Relaxed structures from a DFT study of these cases:
- MoF6 adsorbed on a full inhibitor layer of ethanol (bound by EtOH + OH* → C2H5O* + H2O; 3.4 per nm²) on amorphous SiO2 with 4.1 OH per nm²
- the reaction MoF6 → MoF5* + F* at a full inhibitor layer of ethanol (bound by EtOH + OH* → C2H5O* + H2O; 3.4 per nm²) on amorphous SiO2 with 4.1 OH per nm²
- the reaction [C2H5O]* + MoF6 → F* + [C2H5O]MoF5 at a full inhibitor layer of ethanol (bound by EtOH + OH* → C2H5O* + H2O; 3.4 per nm²) on amorphous SiO2 with 4.1 OH per nm²
- the reaction O-H* + MoF6 → O-MoF5* + HF at a full inhibitor layer of ethanol (bound by EtOH + OH* → C2H5O* + H2O; 3.4 per nm²) on amorphous SiO2 with 4.1 OH per nm²
- MoF6 adsorbed on a full inhibitor layer of ethanol (bound by EtOH + OH* → C2H5O* + H2O; 3.4 per nm²), less one molecule per cell, on amorphous SiO2 with 4.1 OH per nm²
- the reaction O-H* + MoF6 → O-MoF5* + HF at a full inhibitor layer of ethanol (bound by EtOH + OH* → C2H5O* + H2O; 3.4 per nm²), less one molecule per cell, on amorphous SiO2 with 4.1 OH per nm²
- the reaction MoF6 → MoF5* + F* at a full inhibitor layer of ethanol (bound by EtOH + OH* → C2H5O* + H2O; 3.4 per nm²), less one molecule per cell, on amorphous SiO2 with 4.1 OH per nm²
- the reaction [C2H5O]* + MoF6 → F* + [C2H5O]MoF5 at a full inhibitor layer of ethanol (bound by EtOH + OH* → C2H5O* + H2O; 3.4 per nm²), less one molecule per cell, on amorphous SiO2 with 4.1 OH per nm²

They can include metastable forms and reference structures, such as a clean host or a free molecule. Learned potentials proposed many of the starting structures, and made any amorphous part.

A molecule (C2F5H5MoO), relaxed in r2SCAN+rVV10:
14
C2F5H5MoO
C 1.28 -0.759 -1.449
C 0.9 0.594 -0.892
O 0.405 0.459 0.43
H 2.058 -1.223 -0.845
H 1.657 -0.629 -2.464
H 0.414 -1.419 -1.48
H 1.752 1.275 -0.84
H 0.098 1.064 -1.472
Mo -1.119 0.163 1.37
F -1.236 1.894 1.996
F -1.101 -1.632 0.915
F -2.829 -0.13 1.993
F -0.306 -0.282 2.959
F -1.974 0.626 -0.221

A slab (C8F6H28MoO60Si29), relaxed in r2SCAN+rVV10 with the first 34 atoms held:
132
Lattice="12.0481 0 0 -0.1842 12.0409 0 0 0 27.5" pbc="T T F"
H 6.495 8.504 6
H 1.397 2.37 6.221
H 5.891 4.253 6.189
H 11.44 11.547 6.235
O 0.269 11.591 6.618
O 0.771 2.226 6.933
O 8.161 3.645 7.092
H 10.633 4.226 7.212
Si 6.606 3.958 7.436
Si 6.571 8.685 7.449
Si 0.771 0.764 7.654
O 7.192 10.182 7.743
H 2.94 4.14 7.884
Si 9.444 3.98 8.027
O 5.941 2.668 8.148
O 7.549 7.546 8.092
O 5.076 8.57 8.086
O 2.237 0.405 8.21
O 6.488 5.182 8.481
O 9.145 0.083 8.704
O 11.695 0.874 8.784
O 9.067 5.368 8.81
O 3.884 10.753 8.875
O 9.703 2.679 8.951
Si 7.654 6.183 8.968
Si 7.948 10.878 9
Si 3.326 0.06 9.347
Si 10.2 1.178 9.301
Si 4.285 9.267 9.312
O 8.806 9.659 9.647
O 2.968 8.441 9.835
O 6.863 11.426 10.101
O 5.329 9.28 10.562
O 2.308 11.819 10.685
Si 3.011 4.293 9.33
O 3.017 5.889 9.464
O 4.468 1.163 9.659
Si 5.36 2.513 9.661
O 4.377 3.741 9.99
O 1.797 3.595 10.152
O 7.304 6.458 10.516
Si 2.856 7.022 10.571
O 6.537 2.622 10.774
O 10.347 1.098 10.903
Si 9.188 9.477 11.22
O 1.408 6.797 11.271
O 10.666 10.019 11.51
O 11.724 3.282 11.562
O 4.132 7.036 11.585
Si 1.291 3.315 11.668
O 9.017 7.958 11.728
Si 7.102 11.486 11.717
O 9.032 3.172 11.756
Si 10.443 2.363 11.924
Si 4.981 8.398 11.92
Si 7.595 2.443 11.988
Si 7.68 7.071 11.954
Si 1.993 0.288 12.129
O 7.937 0.868 12.06
O 8.16 10.349 12.094
O 1.95 1.923 12.22
O 0.313 11.809 12.355
O 6.414 7.943 12.516
O 1.703 4.582 12.636
Si 1.172 6.126 12.73
Si 11.387 10.623 12.822
O 5.866 11.305 12.751
O 4.003 9.246 12.889
O 7.992 5.909 13.017
O 11.71 6.141 13.33
O 2.733 11.609 13.255
O 10.728 1.818 13.406
O 0.196 9.366 13.387
O 7.04 2.829 13.457
H 5.449 5.371 13.689
O 1.931 7.193 13.715
O 10.356 11.279 13.901
Si 3.364 10.285 13.957
Si 1.131 8.477 14.36
Si 5.923 11.364 14.399
Si 10.22 0.74 14.5
Si 8.584 5.619 14.491
O 9.295 4.164 14.555
H 4.198 6.217 14.604
C 5.101 5.611 14.694
O 8.687 1.1 14.828
Si 7.309 1.978 14.844
O 6.156 0.84 14.92
Si 11.285 6.487 14.883
O 9.695 6.757 14.869
O 2.271 9.496 14.882
O 7.144 10.449 14.925
H 6.366 7.339 14.997
O 4.524 10.761 14.953
H 0.837 0.382 15.119
H 10.076 4.092 15.123
H 4.849 4.677 15.201
O 0.1 7.774 15.417
H 2.228 5.2 15.507
C 6.151 6.374 15.467
H 1.598 3.55 15.63
O 7.373 5.609 15.574
O 11.549 5.201 15.837
O 11.022 0.924 15.891
H 9.428 9.636 15.936
C 0.333 0.523 16.084
O 7.13 2.896 16.144
H 7.246 3.857 16.053
C 1.794 4.467 16.189
H 8.232 8.386 16.278
C 7.461 10.397 16.327
H 11.775 10.471 16.412
H 5.83 6.565 16.493
C 8.559 9.389 16.547
H 0.839 1.347 16.592
F 3.233 7.433 16.668
H 7.775 11.392 16.658
C 0.528 4.992 16.82
H 6.56 10.121 16.89
C 0.223 11.304 16.915
H 2.535 4.252 16.962
H 1.266 11.031 17.085
H 0.708 5.932 17.349
H 0.116 4.275 17.533
H 8.858 9.385 17.597
F 3.566 9.838 17.658
H 11.784 11.456 17.88
F 1.395 8.52 18.128
Mo 3.182 8.191 18.337
F 4.974 7.856 18.52
F 2.791 6.537 19.031
F 3.13 8.884 20.028

A slab (C8F6H28MoO60Si29), relaxed in r2SCAN+rVV10 with the first 34 atoms held:
132
Lattice="12.0481 0 0 -0.1842 12.0409 0 0 0 27.5" pbc="T T F"
H 6.495 8.504 6
H 1.397 2.37 6.221
H 5.891 4.253 6.189
H 11.44 11.547 6.235
O 0.269 11.591 6.618
O 0.771 2.226 6.933
O 8.161 3.645 7.092
H 10.633 4.226 7.212
Si 6.606 3.958 7.436
Si 6.571 8.685 7.449
Si 0.771 0.764 7.654
O 7.192 10.182 7.743
H 2.94 4.14 7.884
Si 9.444 3.98 8.027
O 5.941 2.668 8.148
O 7.549 7.546 8.092
O 5.076 8.57 8.086
O 2.237 0.405 8.21
O 6.488 5.182 8.481
O 9.145 0.083 8.704
O 11.695 0.874 8.784
O 9.067 5.368 8.81
O 3.884 10.753 8.875
O 9.703 2.679 8.951
Si 7.654 6.183 8.968
Si 7.948 10.878 9
Si 3.326 0.06 9.347
Si 10.2 1.178 9.301
Si 4.285 9.267 9.312
O 8.806 9.659 9.647
O 2.968 8.441 9.835
O 6.863 11.426 10.101
O 5.329 9.28 10.562
O 2.308 11.819 10.685
Si 3.011 4.292 9.329
O 3.014 5.888 9.468
O 4.467 1.163 9.659
Si 5.36 2.513 9.659
O 4.377 3.742 9.991
O 1.798 3.589 10.146
O 7.299 6.461 10.514
Si 2.855 7.023 10.572
O 6.538 2.621 10.768
O 10.346 1.098 10.903
Si 9.188 9.476 11.221
O 1.406 6.801 11.273
O 10.667 10.011 11.521
O 11.725 3.285 11.556
O 4.131 7.037 11.587
O 9.032 3.174 11.749
Si 1.292 3.314 11.663
O 9.012 7.956 11.728
Si 7.102 11.488 11.717
Si 10.443 2.368 11.919
Si 4.979 8.4 11.921
Si 7.594 2.446 11.984
Si 7.673 7.071 11.953
Si 1.991 0.285 12.13
O 7.934 0.871 12.062
O 8.162 10.351 12.094
O 1.948 1.921 12.22
O 0.309 11.81 12.351
O 6.411 7.946 12.518
O 1.709 4.582 12.626
Si 1.176 6.125 12.73
Si 11.386 10.626 12.829
O 5.867 11.301 12.752
O 4.003 9.249 12.89
O 7.977 5.905 13.013
O 11.716 6.127 13.335
O 2.724 11.603 13.259
O 10.73 1.828 13.402
O 7.034 2.84 13.45
O 0.199 9.377 13.407
O 1.929 7.193 13.72
H 5.252 5.627 13.939
O 10.355 11.291 13.903
Si 3.364 10.284 13.963
Si 1.132 8.475 14.373
Si 5.924 11.369 14.4
Si 10.217 0.755 14.498
O 9.286 4.156 14.536
Si 8.585 5.614 14.479
O 8.686 1.118 14.825
Si 7.303 1.992 14.838
O 9.692 6.76 14.847
O 6.155 0.848 14.91
Si 11.28 6.481 14.882
O 2.283 9.484 14.893
O 7.152 10.464 14.932
C 5.067 5.926 14.972
H 4.239 6.638 14.972
H 6.587 7.458 15.037
O 4.524 10.769 14.954
H 0.836 0.419 15.109
H 10.063 4.087 15.111
H 1.451 3.472 15.416
H 2.179 5.086 15.425
O 0.091 7.769 15.418
H 4.768 5.041 15.538
O 7.391 5.61 15.58
C 6.299 6.551 15.579
O 11.498 5.192 15.843
O 11.02 0.948 15.888
H 9.49 9.741 15.916
H 7.213 3.87 16.049
C 1.716 4.321 16.049
C 0.331 0.545 16.076
O 7.119 2.906 16.139
H 8.335 8.468 16.309
C 7.51 10.462 16.327
H 11.775 10.49 16.372
C 8.638 9.487 16.548
H 0.836 1.363 16.596
H 6.139 6.823 16.622
H 7.812 11.472 16.618
H 2.46 3.99 16.778
C 0.499 4.858 16.763
F 2.576 7.286 16.842
H 6.633 10.185 16.921
C 0.223 11.315 16.888
H 1.264 11.04 17.056
F 4.69 8.669 17.287
H 0.075 4.108 17.434
H 0.743 5.744 17.355
H 8.954 9.518 17.593
H 11.782 11.453 17.854
F 4.454 6.294 18.294
Mo 3.461 7.833 18.351
F 2.453 9.354 18.419
F 2.207 6.97 19.371
F 4.375 8.355 19.844

A slab (C8F6H28MoO60Si29), relaxed in r2SCAN+rVV10 with the first 34 atoms held:
132
Lattice="12.0481 0 0 -0.1842 12.0409 0 0 0 27.5" pbc="T T F"
H 6.495 8.504 6
H 1.397 2.37 6.221
H 5.891 4.253 6.189
H 11.44 11.547 6.235
O 0.269 11.591 6.618
O 0.771 2.226 6.933
O 8.161 3.645 7.092
H 10.633 4.226 7.212
Si 6.606 3.958 7.436
Si 6.571 8.685 7.449
Si 0.771 0.764 7.654
O 7.192 10.182 7.743
H 2.94 4.14 7.884
Si 9.444 3.98 8.027
O 5.941 2.668 8.148
O 7.549 7.546 8.092
O 5.076 8.57 8.086
O 2.237 0.405 8.21
O 6.488 5.182 8.481
O 9.145 0.083 8.704
O 11.695 0.874 8.784
O 9.067 5.368 8.81
O 3.884 10.753 8.875
O 9.703 2.679 8.951
Si 7.654 6.183 8.968
Si 7.948 10.878 9
Si 3.326 0.06 9.347
Si 10.2 1.178 9.301
Si 4.285 9.267 9.312
O 8.806 9.659 9.647
O 2.968 8.441 9.835
O 6.863 11.426 10.101
O 5.329 9.28 10.562
O 2.308 11.819 10.685
Si 3.013 4.296 9.331
O 3.015 5.891 9.47
O 4.467 1.164 9.658
Si 5.361 2.513 9.661
O 4.38 3.744 9.99
O 1.801 3.601 10.157
O 7.306 6.457 10.518
Si 2.853 7.025 10.576
O 6.535 2.618 10.779
O 10.341 1.095 10.903
Si 9.188 9.475 11.219
O 1.405 6.802 11.278
O 11.721 3.28 11.547
O 10.668 10.013 11.505
O 4.129 7.039 11.591
Si 1.287 3.316 11.668
O 9.013 7.957 11.734
Si 7.103 11.486 11.713
O 9.031 3.173 11.755
Si 10.442 2.364 11.918
Si 4.978 8.402 11.921
Si 7.595 2.442 11.992
Si 7.674 7.07 11.958
Si 1.994 0.29 12.13
O 7.936 0.866 12.069
O 8.164 10.352 12.091
O 1.952 1.927 12.222
O 0.308 11.821 12.34
O 6.411 7.947 12.517
O 1.676 4.584 12.647
Si 1.152 6.132 12.735
O 5.857 11.299 12.732
Si 11.39 10.629 12.81
O 4.001 9.248 12.892
O 7.972 5.913 13.032
O 11.683 6.158 13.325
O 2.724 11.605 13.261
O 10.734 1.829 13.401
O 0.217 9.383 13.37
O 7.049 2.828 13.465
O 1.912 7.185 13.734
H 5.288 5.167 13.803
O 10.358 11.283 13.888
Si 3.359 10.282 13.964
Si 1.121 8.484 14.363
Si 5.935 11.327 14.38
Si 10.244 0.745 14.499
Si 8.536 5.62 14.517
O 9.252 4.168 14.602
H 4.062 6.022 14.746
Si 7.326 1.965 14.843
C 4.996 5.459 14.813
O 6.193 0.805 14.888
O 8.721 1.12 14.851
Si 11.245 6.508 14.877
O 9.652 6.758 14.908
H 6.219 7.233 14.885
O 2.274 9.486 14.891
O 7.141 10.374 14.852
O 4.528 10.759 14.955
H 0.834 0.186 15.076
H 10.052 4.131 15.15
H 1.116 4.071 15.363
H 4.82 4.552 15.396
O 0.059 7.801 15.398
C 6.058 6.317 15.46
O 7.307 5.599 15.578
O 11.518 5.228 15.841
O 11.091 0.917 15.866
C 0.366 0.4 16.045
H 7.598 8.766 16.01
H 7.205 3.822 16.078
O 7.086 2.86 16.153
C 0.768 4.706 16.184
C 7.308 9.809 16.159
H 1.471 5.539 16.295
F 3.633 1.08 16.373
H 11.641 10.402 16.432
H 9.326 10.491 16.398
H 0.955 1.191 16.515
H 5.776 6.601 16.476
H 6.351 9.819 16.695
C 8.379 10.537 16.935
C 0.157 11.204 16.913
H 1.171 10.843 17.092
H 8.121 11.584 17.092
H 11.982 3.107 17.351
C 0.649 3.924 17.468
F 5.857 0.352 17.647
H 1.618 3.503 17.741
H 8.516 10.064 17.911
F 3.525 11.028 17.904
H 11.736 11.426 17.873
Mo 4.138 0.757 18.099
F 4.554 2.528 18.276
H 0.311 4.569 18.28
F 2.41 1.089 18.634
F 4.552 0.486 19.863

A slab (C8H28O60Si29), relaxed in r2SCAN+rVV10 with the first 34 atoms held:
125
Lattice="12.0481 0 0 -0.1842 12.0409 0 0 0 25" pbc="T T F"
H 6.495 8.504 6
H 1.397 2.37 6.221
H 5.891 4.253 6.189
H 11.44 11.547 6.235
O 0.269 11.591 6.618
O 0.771 2.226 6.933
O 8.161 3.645 7.092
H 10.633 4.226 7.212
Si 6.606 3.958 7.436
Si 6.571 8.685 7.449
Si 0.771 0.764 7.654
O 7.192 10.182 7.744
H 2.94 4.14 7.884
Si 9.444 3.98 8.027
O 5.941 2.668 8.148
O 7.549 7.546 8.092
O 5.076 8.57 8.086
O 2.237 0.405 8.21
O 6.488 5.182 8.481
O 9.145 0.083 8.704
O 11.695 0.874 8.784
O 9.067 5.368 8.81
O 3.884 10.753 8.875
O 9.703 2.679 8.951
Si 7.654 6.183 8.968
Si 7.948 10.878 9.001
Si 3.326 0.06 9.347
Si 10.2 1.178 9.301
Si 4.285 9.267 9.312
O 8.806 9.659 9.647
O 2.968 8.441 9.835
O 6.863 11.426 10.101
O 5.329 9.28 10.562
O 2.308 11.819 10.685
Si 3.015 4.292 9.329
O 3.015 5.888 9.463
O 4.468 1.164 9.66
Si 5.365 2.512 9.666
O 4.381 3.742 9.991
O 1.801 3.59 10.15
O 7.31 6.439 10.524
Si 2.853 7.021 10.569
O 6.532 2.618 10.796
O 10.344 1.1 10.904
Si 9.199 9.47 11.213
O 1.401 6.791 11.265
O 10.685 9.999 11.489
O 11.726 3.28 11.564
O 4.129 7.032 11.583
Si 1.295 3.311 11.664
O 9.015 7.952 11.715
Si 7.112 11.477 11.715
O 9.029 3.178 11.781
Si 10.44 2.365 11.922
Si 4.97 8.401 11.914
Si 7.594 2.435 12.012
Si 7.67 7.08 11.956
Si 1.997 0.283 12.133
O 7.941 0.86 12.067
O 8.181 10.351 12.089
O 1.949 1.92 12.225
O 0.316 11.804 12.353
O 6.408 7.965 12.503
O 1.702 4.579 12.634
Si 1.169 6.125 12.726
O 5.874 11.275 12.742
Si 11.392 10.61 12.805
O 3.977 9.246 12.868
O 7.968 5.969 13.082
O 11.71 6.121 13.339
O 2.736 11.611 13.264
O 10.708 1.843 13.416
O 0.199 9.357 13.383
O 7.068 2.795 13.498
O 1.936 7.188 13.705
H 5.502 5.432 13.787
O 10.338 11.274 13.852
Si 3.358 10.275 13.957
Si 1.136 8.469 14.36
Si 5.936 11.301 14.39
Si 10.233 0.721 14.487
H 0.294 3.823 14.711
H 4.052 5.75 14.73
Si 8.342 6.084 14.661
C 5.131 5.605 14.798
O 9.688 6.997 14.835
O 6.157 0.777 14.914
O 8.716 1.086 14.871
Si 7.304 1.911 14.871
Si 11.228 6.537 14.858
H 5.522 7.733 14.851
O 2.27 9.488 14.885
O 7.165 10.396 14.9
O 4.533 10.715 14.949
H 1.007 1.169 15.174
O 8.746 4.602 15.217
H 5.328 4.714 15.398
C 5.758 6.832 15.423
O 0.118 7.758 15.413
O 7.182 6.751 15.54
H 0.393 11.524 15.51
H 9.649 4.585 15.589
H 1.975 5.405 15.747
O 11.115 0.867 15.84
C 0.216 4.152 15.752
O 11.303 5.229 15.826
C 0.454 0.515 15.862
H 9.214 9.165 15.965
O 7.088 2.802 16.189
H 7.629 3.609 16.155
H 2.262 3.731 16.219
H 11.831 3.331 16.324
C 1.559 4.562 16.303
C 7.327 10.123 16.308
H 5.384 6.975 16.439
H 6.754 9.223 16.541
H 9.351 10.845 16.523
C 8.787 9.918 16.626
H 6.917 10.952 16.898
H 2.041 0.352 17.289
C 0.989 0.642 17.267
H 1.479 4.85 17.351
H 0.906 1.668 17.628
H 8.89 9.573 17.657
H 0.25 12.034 17.945

A slab (C8F6H28MoO60Si29), relaxed in r2SCAN+rVV10 with the first 34 atoms held:
132
Lattice="12.0481 0 0 -0.1842 12.0409 0 0 0 27.5" pbc="T T F"
H 6.495 8.504 6
H 1.397 2.37 6.221
H 5.891 4.253 6.189
H 11.44 11.547 6.235
O 0.269 11.591 6.618
O 0.771 2.226 6.933
O 8.161 3.645 7.092
H 10.633 4.226 7.212
Si 6.606 3.958 7.436
Si 6.571 8.685 7.449
Si 0.771 0.764 7.654
O 7.192 10.182 7.743
H 2.94 4.14 7.884
Si 9.444 3.98 8.027
O 5.941 2.668 8.148
O 7.549 7.546 8.092
O 5.076 8.57 8.086
O 2.237 0.405 8.21
O 6.488 5.182 8.481
O 9.145 0.083 8.704
O 11.695 0.874 8.784
O 9.067 5.368 8.81
O 3.884 10.753 8.875
O 9.703 2.679 8.951
Si 7.654 6.183 8.968
Si 7.948 10.878 9
Si 3.326 0.06 9.347
Si 10.2 1.178 9.301
Si 4.285 9.267 9.312
O 8.806 9.659 9.647
O 2.968 8.441 9.835
O 6.863 11.426 10.101
O 5.329 9.28 10.562
O 2.308 11.819 10.685
Si 3.002 4.293 9.33
O 2.991 5.888 9.468
O 4.47 1.166 9.662
Si 5.359 2.519 9.666
O 4.374 3.749 9.987
O 1.795 3.578 10.15
O 7.314 6.44 10.527
Si 2.845 7.022 10.577
O 6.52 2.642 10.809
O 10.325 1.086 10.904
Si 9.224 9.479 11.206
O 1.403 6.794 11.291
O 10.717 9.989 11.47
O 11.73 3.253 11.575
O 4.136 7.026 11.574
Si 1.3 3.302 11.67
O 9.017 7.966 11.706
Si 7.113 11.461 11.713
O 9.033 3.167 11.778
Si 10.442 2.345 11.928
Si 4.962 8.402 11.911
Si 7.592 2.446 12.009
Si 7.668 7.103 11.951
Si 2.01 0.28 12.14
O 7.887 0.864 12.092
O 8.229 10.383 12.085
O 1.965 1.916 12.228
O 0.33 11.8 12.361
O 6.405 7.985 12.498
O 1.71 4.569 12.633
O 5.887 11.19 12.735
Si 1.176 6.114 12.752
Si 11.427 10.581 12.796
O 3.951 9.236 12.855
O 7.974 6.021 13.104
O 0.243 9.328 13.348
O 2.754 11.612 13.269
O 10.689 1.806 13.417
O 11.723 6.102 13.373
O 7.12 2.81 13.529
O 1.957 7.167 13.73
H 5.46 5.618 13.924
O 10.372 11.228 13.855
Si 3.352 10.263 13.958
Si 1.149 8.452 14.369
Si 5.944 11.236 14.381
Si 10.268 0.669 14.493
Si 8.31 6.271 14.679
O 6.143 0.744 14.833
Si 7.334 1.809 14.811
H 0.114 3.742 14.759
O 9.723 7.03 14.845
O 8.73 1.008 14.868
Si 11.25 6.519 14.902
O 2.27 9.486 14.893
O 7.189 10.388 14.932
O 4.544 10.669 14.947
H 4.103 5.834 15.022
C 5.192 5.778 14.97
H 5.391 7.928 14.973
H 1.053 1.126 15.325
O 8.543 4.788 15.337
H 7.743 4.238 15.428
O 7.205 7.129 15.449
O 0.124 7.774 15.421
C 5.779 7.062 15.515
H 5.51 4.915 15.56
H 2.006 5.151 15.643
H 0.405 11.482 15.628
O 11.118 0.836 15.85
C 0.126 4.099 15.795
O 11.345 5.266 15.898
C 0.45 0.473 15.971
O 7.158 2.761 16.128
H 9.205 9.159 16.055
H 2.144 3.477 16.185
C 1.536 4.382 16.259
H 11.696 3.337 16.411
C 7.362 10.212 16.362
H 9.174 4.258 16.548
H 9.415 10.86 16.533
H 5.514 7.18 16.569
H 6.75 9.361 16.664
C 8.814 9.963 16.678
H 7 11.102 16.888
F 9.337 3.669 17.334
H 1.541 4.722 17.295
C 0.87 0.604 17.414
H 1.917 0.316 17.526
H 8.908 9.668 17.725
F 6.289 1.154 17.805
F 8.628 1.363 17.819
H 0.752 1.631 17.761
F 7.053 4.492 17.807
Mo 7.339 2.669 18.027
H 0.075 11.999 18.045
F 5.919 2.933 19.175
F 8.322 3.004 19.537

A slab (C8F5H27MoO60Si29), relaxed in r2SCAN+rVV10 with the first 34 atoms held:
130
Lattice="12.0481 0 0 -0.1842 12.0409 0 0 0 27.5" pbc="T T F"
H 6.495 8.504 6
H 1.397 2.37 6.221
H 5.891 4.253 6.189
H 11.44 11.547 6.235
O 0.269 11.591 6.618
O 0.771 2.226 6.933
O 8.161 3.645 7.092
H 10.633 4.226 7.212
Si 6.606 3.958 7.436
Si 6.571 8.685 7.449
Si 0.771 0.764 7.654
O 7.192 10.182 7.743
H 2.94 4.14 7.884
Si 9.444 3.98 8.027
O 5.941 2.668 8.148
O 7.549 7.546 8.092
O 5.076 8.57 8.086
O 2.237 0.405 8.21
O 6.488 5.182 8.481
O 9.145 0.083 8.704
O 11.695 0.874 8.784
O 9.067 5.368 8.81
O 3.884 10.753 8.875
O 9.703 2.679 8.951
Si 7.654 6.183 8.968
Si 7.948 10.878 9
Si 3.326 0.06 9.347
Si 10.2 1.178 9.301
Si 4.285 9.267 9.312
O 8.806 9.659 9.647
O 2.968 8.441 9.835
O 6.863 11.426 10.101
O 5.329 9.28 10.562
O 2.308 11.819 10.685
Si 3.012 4.295 9.327
O 3.018 5.89 9.465
O 4.469 1.163 9.661
Si 5.357 2.515 9.657
O 4.377 3.744 9.99
O 1.8 3.584 10.139
O 7.307 6.455 10.518
Si 2.852 7.022 10.572
O 6.54 2.631 10.766
O 10.34 1.1 10.904
Si 9.191 9.471 11.218
O 1.402 6.787 11.265
O 10.675 10.004 11.497
O 11.737 3.28 11.559
O 4.127 7.038 11.589
Si 1.306 3.31 11.659
O 9.009 7.957 11.731
Si 7.107 11.486 11.715
O 9.041 3.18 11.757
Si 10.452 2.369 11.918
Si 4.978 8.4 11.922
Si 7.601 2.457 11.971
Si 7.674 7.065 11.963
Si 1.992 0.282 12.131
O 7.923 0.878 12.072
O 8.176 10.361 12.092
O 1.958 1.919 12.219
O 0.305 11.817 12.341
O 6.412 7.95 12.515
O 1.731 4.575 12.621
Si 1.18 6.114 12.728
Si 11.397 10.615 12.804
O 5.872 11.294 12.75
O 4.004 9.254 12.89
O 7.978 5.911 13.031
O 11.726 6.077 13.344
O 2.718 11.599 13.263
O 10.727 1.833 13.406
O 0.218 9.373 13.372
O 7.046 2.845 13.45
O 1.932 7.191 13.701
O 10.352 11.277 13.869
Si 3.352 10.275 13.967
H 4.95 6.149 14.329
Si 1.125 8.463 14.359
Si 5.916 11.354 14.396
Si 10.254 0.729 14.487
Si 8.494 5.689 14.554
O 9.13 4.194 14.679
O 8.719 1.106 14.839
Si 7.341 1.941 14.771
H 0.433 3.728 14.808
O 6.154 0.855 14.881
Si 11.265 6.457 14.882
O 9.685 6.776 14.866
O 2.273 9.473 14.892
O 7.154 10.486 14.949
O 4.516 10.77 14.954
H 6.706 7.781 15.094
H 9.834 4.161 15.344
H 1.04 0.961 15.419
C 4.99 6.497 15.364
O 0.078 7.761 15.386
H 4.277 7.317 15.477
H 2.166 5.375 15.585
O 7.292 5.842 15.606
C 6.385 6.947 15.727
C 0.405 4.141 15.822
H 0.221 11.394 15.812
O 11.065 0.89 15.871
O 11.476 5.193 15.871
H 4.684 5.679 16.017
C 0.352 0.415 16.079
O 7.181 2.849 16.137
H 8.743 8.738 16.145
H 9.555 10.306 16.206
H 2.471 3.771 16.253
C 1.772 4.611 16.259
C 7.41 10.414 16.37
H 0.025 3.362 16.484
C 8.728 9.723 16.611
H 6.429 7.279 16.767
H 6.59 9.862 16.84
H 7.424 11.426 16.787
H 1.733 5.027 17.266
C 0.724 0.61 17.528
F 8.961 4.117 17.621
H 1.717 0.198 17.718
H 8.885 9.602 17.685
H 0.734 1.669 17.79
F 8.515 1.539 17.898
Mo 7.472 3.068 17.927
F 6.438 4.575 18.09
H 0.002 0.108 18.174
F 5.993 2.053 18.354
F 7.88 3.13 19.727

A slab (C8F6H28MoO60Si29), relaxed in r2SCAN+rVV10 with the first 34 atoms held:
132
Lattice="12.0481 0 0 -0.1842 12.0409 0 0 0 27.5" pbc="T T F"
H 6.495 8.504 6
H 1.397 2.37 6.221
H 5.891 4.253 6.189
H 11.44 11.547 6.235
O 0.269 11.591 6.618
O 0.771 2.226 6.933
O 8.161 3.645 7.092
H 10.633 4.226 7.212
Si 6.606 3.958 7.436
Si 6.571 8.685 7.449
Si 0.771 0.764 7.654
O 7.192 10.182 7.743
H 2.94 4.14 7.884
Si 9.444 3.98 8.027
O 5.941 2.668 8.148
O 7.549 7.546 8.092
O 5.076 8.57 8.086
O 2.237 0.405 8.21
O 6.488 5.182 8.481
O 9.145 0.083 8.704
O 11.695 0.874 8.784
O 9.067 5.368 8.81
O 3.884 10.753 8.875
O 9.703 2.679 8.951
Si 7.654 6.183 8.968
Si 7.948 10.878 9
Si 3.326 0.06 9.347
Si 10.2 1.178 9.301
Si 4.285 9.267 9.312
O 8.806 9.659 9.647
O 2.968 8.441 9.835
O 6.863 11.426 10.101
O 5.329 9.28 10.562
O 2.308 11.819 10.685
Si 3.002 4.289 9.33
O 2.973 5.882 9.491
O 4.467 1.167 9.66
Si 5.357 2.519 9.661
O 4.376 3.75 9.986
O 1.795 3.549 10.124
O 7.303 6.448 10.52
Si 2.834 7.03 10.586
O 6.533 2.633 10.778
O 10.339 1.096 10.903
Si 9.19 9.465 11.219
O 1.387 6.833 11.299
O 11.722 3.284 11.547
O 10.676 9.985 11.505
Si 1.291 3.307 11.647
O 4.122 7.042 11.589
O 9.002 7.948 11.733
Si 7.106 11.482 11.717
O 9.037 3.174 11.767
Si 10.45 2.362 11.921
Si 4.967 8.407 11.919
Si 7.597 2.447 11.984
Si 7.659 7.07 11.96
Si 1.989 0.284 12.129
O 7.927 0.871 12.06
O 8.177 10.355 12.093
O 1.938 1.918 12.219
O 0.311 11.793 12.328
O 6.406 7.965 12.506
O 1.717 4.587 12.582
Si 1.169 6.119 12.744
Si 11.409 10.593 12.808
O 5.878 11.288 12.759
O 3.99 9.263 12.879
O 7.924 5.919 13.052
O 2.718 11.61 13.264
O 10.746 1.818 13.4
O 11.721 6.09 13.378
O 0.228 9.344 13.369
O 7.062 2.82 13.47
O 1.936 7.17 13.738
O 10.389 11.259 13.89
H 5.155 6.095 13.992
Si 3.352 10.286 13.965
Si 1.138 8.459 14.372
Si 5.924 11.343 14.406
Si 10.282 0.719 14.494
Si 8.513 5.686 14.538
O 9.157 4.211 14.681
O 8.738 1.059 14.815
Si 7.368 1.914 14.796
O 9.668 6.803 14.836
O 6.183 0.829 14.914
Si 11.254 6.49 14.91
O 2.279 9.478 14.891
C 5.029 6.496 14.999
H 4.333 7.335 14.951
H 6.776 7.775 14.979
O 7.141 10.436 14.954
O 4.517 10.765 14.954
H 0.946 3.353 15.105
H 0.914 0.341 15.168
H 2.034 4.755 15.187
H 9.939 4.177 15.256
O 0.087 7.774 15.417
H 4.578 5.724 15.622
O 7.295 5.855 15.629
C 6.343 6.963 15.568
C 1.459 4.042 15.781
O 11.08 0.91 15.879
O 11.387 5.246 15.935
H 9.522 10.096 16.047
C 0.381 0.479 16.119
F 7.303 2.813 16.08
H 8.615 8.605 16.286
F 4.605 3.322 16.394
H 2.168 3.474 16.381
C 7.425 10.405 16.37
H 11.786 10.429 16.406
H 6.232 7.315 16.596
C 8.703 9.643 16.606
H 0.881 1.291 16.651
C 0.466 4.734 16.68
H 7.516 11.43 16.742
H 6.814 5.062 16.838
H 6.581 9.935 16.887
C 0.217 11.253 16.939
H 0.929 5.557 17.231
H 1.247 10.966 17.16
H 0.039 4.037 17.402
O 6.303 4.732 17.662
H 8.954 9.66 17.668
H 11.734 11.405 17.879
F 3.727 5.247 17.955
Mo 4.868 3.792 18.177
F 3.308 2.801 18.444
F 5.802 2.244 18.515
F 4.973 4.215 19.962
